Relaxed structures from a DFT study of CH3C(O)CCHC(CCH)CH(CH)CH2 adsorbed on Ru(10-15)

They can include metastable forms and reference structures, such as a clean host or a free molecule. Learned potentials proposed many of the starting structures, and made any amorphous part.

A slab (C10H9ORu100), relaxed in rev-vdW-DF2 with the first 50 atoms held:
120
Lattice="14.2115 0 0 -6.4626 11.9131 0 0 0 25" pbc="T T F"
Ru 7.378 0.919 6
Ru 6.086 3.301 6
Ru 4.793 5.684 6
Ru 3.501 8.067 6
Ru 2.208 10.449 6
Ru 0.273 0.148 6.134
Ru -1.02 2.53 6.134
Ru -2.312 4.913 6.134
Ru -3.605 7.296 6.134
Ru -4.897 9.678 6.134
Ru 4.793 1.058 6.803
Ru 3.501 3.441 6.803
Ru 2.208 5.824 6.803
Ru 0.916 8.206 6.803
Ru -0.377 10.589 6.803
Ru 11.899 0.287 6.937
Ru 10.607 2.67 6.937
Ru 9.314 5.053 6.937
Ru 8.022 7.435 6.937
Ru 6.729 9.818 6.937
Ru 2.208 1.198 7.607
Ru 0.916 3.581 7.607
Ru -0.377 5.963 7.607
Ru -1.669 8.346 7.607
Ru -2.962 10.729 7.607
Ru 9.314 0.427 7.741
Ru 8.022 2.81 7.741
Ru 6.729 5.192 7.741
Ru 5.437 7.575 7.741
Ru 4.144 9.957 7.741
Ru -0.377 1.338 8.411
Ru -1.669 3.72 8.411
Ru -2.962 6.103 8.411
Ru -4.254 8.485 8.411
Ru -5.547 10.868 8.411
Ru 6.729 0.567 8.544
Ru 5.437 2.949 8.544
Ru 4.144 5.332 8.544
Ru 2.852 7.714 8.544
Ru 1.559 10.097 8.544
Ru 11.25 1.477 9.214
Ru 9.957 3.86 9.214
Ru 8.665 6.242 9.214
Ru 7.372 8.625 9.214
Ru 6.08 11.008 9.214
Ru 4.144 0.706 9.348
Ru 2.852 3.089 9.348
Ru 1.559 5.471 9.348
Ru 0.267 7.854 9.348
Ru -1.026 10.237 9.348
Ru 8.668 1.607 10.008
Ru 7.372 4.004 10.019
Ru 6.085 6.385 10.008
Ru 4.793 8.768 10.005
Ru 3.501 11.145 10.043
Ru 1.564 0.845 10.118
Ru 0.269 3.231 10.12
Ru -1.025 5.62 10.116
Ru -2.312 8.001 10.117
Ru -3.605 10.385 10.119
Ru 6.069 1.766 10.781
Ru 4.785 4.144 10.797
Ru 3.489 6.512 10.8
Ru 2.197 8.921 10.819
Ru 0.902 11.289 10.788
Ru 9.3 8.118 10.938
Ru 7.999 10.513 10.948
Ru 13.179 0.966 10.95
Ru 11.874 3.362 10.954
Ru 10.588 5.726 10.955
Ru 3.458 1.892 11.63
Ru -0.409 9.017 11.625
Ru -1.691 11.409 11.635
Ru 9.266 3.496 11.722
Ru 2.171 4.27 11.651
Ru 7.993 5.877 11.744
Ru 0.879 6.657 11.651
Ru 6.739 8.245 11.722
Ru 10.57 1.115 11.765
Ru 5.423 10.602 11.795
Ru 0.894 2.026 12.343
Ru -0.423 4.427 12.329
Ru -1.713 6.809 12.336
Ru -3.011 9.161 12.335
Ru -4.289 11.544 12.352
Ru 7.895 1.278 12.534
Ru 6.662 3.644 12.469
Ru 5.382 6.005 12.471
Ru 4.098 8.38 12.512
Ru 2.921 10.786 12.758
Ru 12.631 2.221 13.121
Ru 11.264 4.507 13.148
Ru 10.003 6.967 13.092
Ru 8.727 9.317 13.093
Ru 7.451 11.788 13.118
Ru 5.361 1.435 13.244
Ru 4.154 3.845 13.226
Ru 2.87 6.182 13.233
Ru 0.29 10.986 13.247
Ru 1.538 8.531 13.256
C 4.727 10.148 13.668
C 10.624 1.524 13.777
H 4.858 9.064 14.116
C 10.843 2.819 14.277
C 10.321 0.242 14.423
C 7.782 0.516 14.504
C 4.952 11.143 14.803
C 2.554 11.709 14.795
C 6.391 11.632 14.921
O 5.795 1.546 15.25
H 10.771 2.993 15.367
H 7 10.862 15.438
H 12.913 0.643 15.524
C 6.914 0.972 15.531
H 2.527 10.918 15.559
H 4.643 10.696 15.771
C 7.256 0.835 16.987
H 8.166 1.415 17.212
H 1.011 11.699 17.238
H 6.428 1.197 17.607

A slab (C10H9ORu100), relaxed in rev-vdW-DF2 with the first 50 atoms held:
120
Lattice="14.2115 0 0 -6.4626 11.9131 0 0 0 25" pbc="T T F"
Ru 7.378 0.919 6
Ru 6.086 3.301 6
Ru 4.793 5.684 6
Ru 3.501 8.067 6
Ru 2.208 10.449 6
Ru 0.273 0.148 6.134
Ru -1.02 2.53 6.134
Ru -2.312 4.913 6.134
Ru -3.605 7.296 6.134
Ru -4.897 9.678 6.134
Ru 4.793 1.058 6.803
Ru 3.501 3.441 6.803
Ru 2.208 5.824 6.803
Ru 0.916 8.206 6.803
Ru -0.377 10.589 6.803
Ru 11.899 0.287 6.937
Ru 10.607 2.67 6.937
Ru 9.314 5.053 6.937
Ru 8.022 7.435 6.937
Ru 6.729 9.818 6.937
Ru 2.208 1.198 7.607
Ru 0.916 3.581 7.607
Ru -0.377 5.963 7.607
Ru -1.669 8.346 7.607
Ru -2.962 10.729 7.607
Ru 9.314 0.427 7.741
Ru 8.022 2.81 7.741
Ru 6.729 5.192 7.741
Ru 5.437 7.575 7.741
Ru 4.144 9.957 7.741
Ru -0.377 1.338 8.411
Ru -1.669 3.72 8.411
Ru -2.962 6.103 8.411
Ru -4.254 8.485 8.411
Ru -5.547 10.868 8.411
Ru 6.729 0.567 8.544
Ru 5.437 2.949 8.544
Ru 4.144 5.332 8.544
Ru 2.852 7.714 8.544
Ru 1.559 10.097 8.544
Ru 11.25 1.477 9.214
Ru 9.957 3.86 9.214
Ru 8.665 6.242 9.214
Ru 7.372 8.625 9.214
Ru 6.08 11.008 9.214
Ru 4.144 0.706 9.348
Ru 2.852 3.089 9.348
Ru 1.559 5.471 9.348
Ru 0.267 7.854 9.348
Ru -1.026 10.237 9.348
Ru 8.658 1.614 9.968
Ru 7.366 4.008 10.008
Ru 6.077 6.392 10.018
Ru 4.808 8.771 10.029
Ru 3.497 11.138 10.006
Ru 1.56 0.849 10.123
Ru 0.272 3.23 10.125
Ru -1.029 5.613 10.132
Ru -2.314 7.995 10.129
Ru -3.607 10.371 10.113
Ru 6.08 1.754 10.809
Ru 4.769 4.128 10.804
Ru 3.483 6.519 10.805
Ru 2.199 8.896 10.803
Ru 0.917 11.288 10.789
Ru 13.164 0.987 10.948
Ru 11.873 3.348 10.946
Ru 10.586 5.731 10.939
Ru 9.317 8.129 10.941
Ru 8.004 10.521 10.943
Ru 3.457 1.883 11.62
Ru -1.71 11.413 11.644
Ru 10.563 1.089 11.713
Ru 9.26 3.489 11.699
Ru 2.179 4.259 11.665
Ru 7.961 5.876 11.735
Ru 0.876 6.639 11.657
Ru -0.403 9.027 11.653
Ru 5.407 10.662 11.736
Ru 6.669 8.254 11.816
Ru 0.881 2.004 12.345
Ru -0.449 4.383 12.348
Ru -4.293 11.56 12.343
Ru -1.733 6.79 12.37
Ru -2.991 9.18 12.359
Ru 8.019 1.181 12.521
Ru 6.731 3.683 12.537
Ru 5.339 5.986 12.472
Ru 4.067 8.385 12.48
Ru 2.831 10.735 12.464
Ru 12.443 2.196 13.149
Ru 11.273 4.568 13.13
Ru 9.959 6.929 13.135
Ru 8.76 9.374 13.073
Ru 7.403 11.76 13.087
Ru 2.869 6.196 13.245
Ru 1.591 8.56 13.234
Ru 0.293 10.935 13.242
Ru 5.525 1.438 13.337
Ru 4.14 3.764 13.256
C 9.419 3.057 13.696
C 8.124 5.965 13.79
O 7.303 8.271 13.973
C 10.703 2.764 14.216
C 7.3 0.994 14.412
C 8.115 3.386 14.352
C 7.648 4.73 14.419
C 8.058 7.229 14.468
H 7.409 0.089 15.079
C 7.343 2.334 15.187
C 5.812 2.551 15.164
H 6.875 4.902 15.18
H 10.823 2.637 15.309
H 5.45 3.593 15.309
H 5.313 1.913 15.912
C 8.258 7.316 15.96
H 7.783 2.257 16.204
H 8.984 6.568 16.305
H 8.61 8.315 16.251
H 7.294 7.137 16.47

A slab (C10H9ORu100), relaxed in rev-vdW-DF2 with the first 50 atoms held:
120
Lattice="14.2115 0 0 -6.4626 11.9131 0 0 0 25" pbc="T T F"
Ru 7.378 0.919 6
Ru 6.086 3.301 6
Ru 4.793 5.684 6
Ru 3.501 8.067 6
Ru 2.208 10.449 6
Ru 0.273 0.148 6.134
Ru -1.02 2.53 6.134
Ru -2.312 4.913 6.134
Ru -3.605 7.296 6.134
Ru -4.897 9.678 6.134
Ru 4.793 1.058 6.803
Ru 3.501 3.441 6.803
Ru 2.208 5.824 6.803
Ru 0.916 8.206 6.803
Ru -0.377 10.589 6.803
Ru 11.899 0.287 6.937
Ru 10.607 2.67 6.937
Ru 9.314 5.053 6.937
Ru 8.022 7.435 6.937
Ru 6.729 9.818 6.937
Ru 2.208 1.198 7.607
Ru 0.916 3.581 7.607
Ru -0.377 5.963 7.607
Ru -1.669 8.346 7.607
Ru -2.962 10.729 7.607
Ru 9.314 0.427 7.741
Ru 8.022 2.81 7.741
Ru 6.729 5.192 7.741
Ru 5.437 7.575 7.741
Ru 4.144 9.957 7.741
Ru -0.377 1.338 8.411
Ru -1.669 3.72 8.411
Ru -2.962 6.103 8.411
Ru -4.254 8.485 8.411
Ru -5.547 10.868 8.411
Ru 6.729 0.567 8.544
Ru 5.437 2.949 8.544
Ru 4.144 5.332 8.544
Ru 2.852 7.714 8.544
Ru 1.559 10.097 8.544
Ru 11.25 1.477 9.214
Ru 9.957 3.86 9.214
Ru 8.665 6.242 9.214
Ru 7.372 8.625 9.214
Ru 6.08 11.008 9.214
Ru 4.144 0.706 9.348
Ru 2.852 3.089 9.348
Ru 1.559 5.471 9.348
Ru 0.267 7.854 9.348
Ru -1.026 10.237 9.348
Ru 8.684 1.619 10.026
Ru 7.377 3.997 10.009
Ru 6.083 6.37 10.01
Ru 4.78 8.751 10.02
Ru 3.496 11.156 10.023
Ru 1.562 0.839 10.137
Ru 0.277 3.238 10.13
Ru -1.015 5.612 10.119
Ru -2.313 8 10.123
Ru -3.602 10.378 10.131
Ru 6.07 1.762 10.807
Ru 4.781 4.131 10.806
Ru 3.488 6.522 10.797
Ru 2.209 8.898 10.817
Ru 0.906 11.291 10.795
Ru 13.164 0.99 10.925
Ru 10.582 5.741 10.939
Ru 9.287 8.124 10.932
Ru 8.011 10.517 10.939
Ru 11.873 3.361 10.953
Ru 3.469 1.883 11.639
Ru -1.688 11.414 11.645
Ru 9.286 3.512 11.737
Ru 2.179 4.272 11.665
Ru 8.009 5.859 11.73
Ru 0.889 6.653 11.656
Ru 6.702 8.184 11.726
Ru -0.418 9.027 11.65
Ru 5.417 10.661 11.72
Ru 10.543 1.092 11.849
Ru 0.865 2.042 12.348
Ru -0.417 4.414 12.35
Ru -1.726 6.78 12.337
Ru -2.996 9.146 12.339
Ru -4.262 11.538 12.413
Ru 7.94 1.263 12.478
Ru 6.674 3.631 12.478
Ru 5.389 5.977 12.474
Ru 2.763 10.764 12.509
Ru 4.132 8.463 12.598
Ru 12.545 2.176 13.089
Ru 11.283 4.614 13.096
Ru 9.997 6.966 13.094
Ru 8.56 9.33 13.147
Ru 7.404 11.78 13.123
Ru 5.467 1.436 13.24
Ru 4.174 3.802 13.241
Ru 2.904 6.203 13.229
Ru 0.256 10.966 13.242
Ru 1.574 8.536 13.256
C 6.626 8.626 13.734
C 5.595 9.639 13.684
C 10.95 1.169 13.943
H 10.282 1.892 14.455
C 5.703 10.849 14.47
O -3.824 11.612 14.521
H 6.652 7.927 14.584
C 3.156 11.066 14.599
C 4.518 11.777 14.75
C 8.23 10.699 14.757
H 2.374 11.714 15.037
H 3.15 10.11 15.155
C 6.941 11.158 15.177
C -4.736 11.185 15.299
H 11.09 0.155 15.819
H 13.333 0.021 15.95
C -4.473 11.191 16.773
H -3.453 11.535 16.983
H -4.626 10.185 17.19
H -5.195 11.858 17.273

A slab (C10H9ORu100), relaxed in rev-vdW-DF2 with the first 50 atoms held:
120
Lattice="14.2115 0 0 -6.4626 11.9131 0 0 0 25" pbc="T T F"
Ru 7.378 0.919 6
Ru 6.086 3.301 6
Ru 4.793 5.684 6
Ru 3.501 8.067 6
Ru 2.208 10.449 6
Ru 0.273 0.148 6.134
Ru -1.02 2.53 6.134
Ru -2.312 4.913 6.134
Ru -3.605 7.296 6.134
Ru -4.897 9.678 6.134
Ru 4.793 1.058 6.803
Ru 3.501 3.441 6.803
Ru 2.208 5.824 6.803
Ru 0.916 8.206 6.803
Ru -0.377 10.589 6.803
Ru 11.899 0.287 6.937
Ru 10.607 2.67 6.937
Ru 9.314 5.053 6.937
Ru 8.022 7.435 6.937
Ru 6.729 9.818 6.937
Ru 2.208 1.198 7.607
Ru 0.916 3.581 7.607
Ru -0.377 5.963 7.607
Ru -1.669 8.346 7.607
Ru -2.962 10.729 7.607
Ru 9.314 0.427 7.741
Ru 8.022 2.81 7.741
Ru 6.729 5.192 7.741
Ru 5.437 7.575 7.741
Ru 4.144 9.957 7.741
Ru -0.377 1.338 8.411
Ru -1.669 3.72 8.411
Ru -2.962 6.103 8.411
Ru -4.254 8.485 8.411
Ru -5.547 10.868 8.411
Ru 6.729 0.567 8.544
Ru 5.437 2.949 8.544
Ru 4.144 5.332 8.544
Ru 2.852 7.714 8.544
Ru 1.559 10.097 8.544
Ru 11.25 1.477 9.214
Ru 9.957 3.86 9.214
Ru 8.665 6.242 9.214
Ru 7.372 8.625 9.214
Ru 6.08 11.008 9.214
Ru 4.144 0.706 9.348
Ru 2.852 3.089 9.348
Ru 1.559 5.471 9.348
Ru 0.267 7.854 9.348
Ru -1.026 10.237 9.348
Ru 8.672 1.631 10.022
Ru 7.392 3.994 10.043
Ru 6.082 6.39 10.004
Ru 4.793 8.769 10.029
Ru 3.502 11.15 10.013
Ru 1.564 0.846 10.12
Ru 0.273 3.232 10.119
Ru -1.021 5.613 10.122
Ru -2.317 7.993 10.131
Ru -3.607 10.378 10.129
Ru 6.066 1.76 10.816
Ru 4.783 4.147 10.797
Ru 3.477 6.533 10.769
Ru 2.194 8.911 10.798
Ru 0.91 11.295 10.806
Ru 13.169 0.967 10.942
Ru 11.892 3.344 10.937
Ru 9.283 8.128 10.932
Ru 10.608 5.761 10.952
Ru 8.004 10.492 10.956
Ru 3.456 1.865 11.63
Ru 2.172 4.268 11.624
Ru 0.876 6.653 11.632
Ru -0.41 9.041 11.64
Ru 10.593 1.088 11.723
Ru 5.405 10.65 11.747
Ru -1.704 11.416 11.656
Ru 9.28 3.455 11.824
Ru 7.998 5.869 11.755
Ru 6.674 8.246 11.817
Ru 0.86 2.003 12.338
Ru -0.402 4.39 12.338
Ru -1.612 6.838 12.341
Ru -4.282 11.574 12.346
Ru -3.018 9.157 12.359
Ru 7.96 1.222 12.488
Ru 5.304 6.027 12.531
Ru 4.045 8.387 12.485
Ru 2.794 10.782 12.477
Ru 6.677 3.635 12.554
Ru 12.613 2.193 13.093
Ru 11.319 4.578 13.08
Ru 10.034 6.925 13.132
Ru 8.675 9.305 13.101
Ru 7.414 11.727 13.092
Ru 5.452 1.387 13.246
Ru 1.568 8.608 13.232
Ru 0.292 10.953 13.236
Ru 4.11 3.786 13.268
Ru 2.781 6.188 13.261
C 8.073 6.533 13.757
C 7.384 7.79 13.82
C 9.72 3.518 13.883
H 9.887 2.537 14.361
C 5.391 5.18 14.42
C 7.905 5.235 14.389
C 6.684 4.566 14.673
H 6.759 8.022 14.698
C 9.187 4.584 14.863
C 10.304 5.634 14.892
H 11.287 5.171 15.193
O 3.231 5.882 15.171
C 4.271 5.051 15.29
H 6.759 3.747 15.401
H 10.175 6.458 15.62
H 8.999 4.129 15.856
H 5.006 3.439 16.553
C 4.257 4.24 16.557
H 3.26 3.798 16.698
H 4.45 4.902 17.418
